Relaxed crystal structures

K3Fe2Se4 (Pnma), relaxed in r2SCAN+rVV10:
{"group": "Pnma", "cell": {"a": 7.434, "b": 11.078, "c": 11.983}, "sites": [["K", "4c", 0.0848, 0.25, 0.2359], ["K", "8d", 0.0703, 0.0703, 0.8654], ["Fe", "8d", 0.0468, 0.1296, 0.5295], ["Se", "4c", 0.3037, 0.25, 0.4654], ["Se", "4c", 0.4025, 0.25, 0.8291], ["Se", "8d", 0.1573, 0.557, 0.6121]]}

Mn3Si2Se6 (P-31c), relaxed in r2SCAN+rVV10:
{"group": "P-31c", "cell": {"a": 6.469, "c": 13.365}, "sites": [["Mn", "2c", "1/3", "2/3", 0.25], ["Mn", "4f", "1/3", "2/3", -0.0022], ["Si", "4e", 0, 0, 0.0857], ["Se", "12i", -0.0006, 0.3412, 0.6279]]}

MnTi3Se6 (R-3), relaxed in r2SCAN+rVV10:
{"group": "R-3", "cell": {"a": 6.22, "c": 18.499}, "sites": [["Mn", "3a", 0, 0, 0], ["Ti", "3b", 0, 0, 0.5], ["Ti", "6c", 0, 0, 0.1668], ["Se", "18f", -0.0005, 0.3377, 0.916]]}

CaMnSe2 (R-3m), relaxed in r2SCAN+rVV10:
{"group": "R-3m", "cell": {"a": 4.012, "c": 19.51}, "sites": [["Ca", "3a", 0, 0, 0], ["Mn", "3b", 0, 0, 0.5], ["Se", "6c", 0, 0, 0.2425]]}

CaMnSe2 (P3m1), relaxed in r2SCAN+rVV10:
{"group": "P3m1", "cell": {"a": 4.164, "c": 6.866}, "sites": [["Ca", "1a", 0, 0, 0], ["Mn", "1b", "1/3", "2/3", 0.5592], ["Se", "1b", "1/3", "2/3", 0.2078], ["Se", "1c", "2/3", "1/3", 0.7102]]}
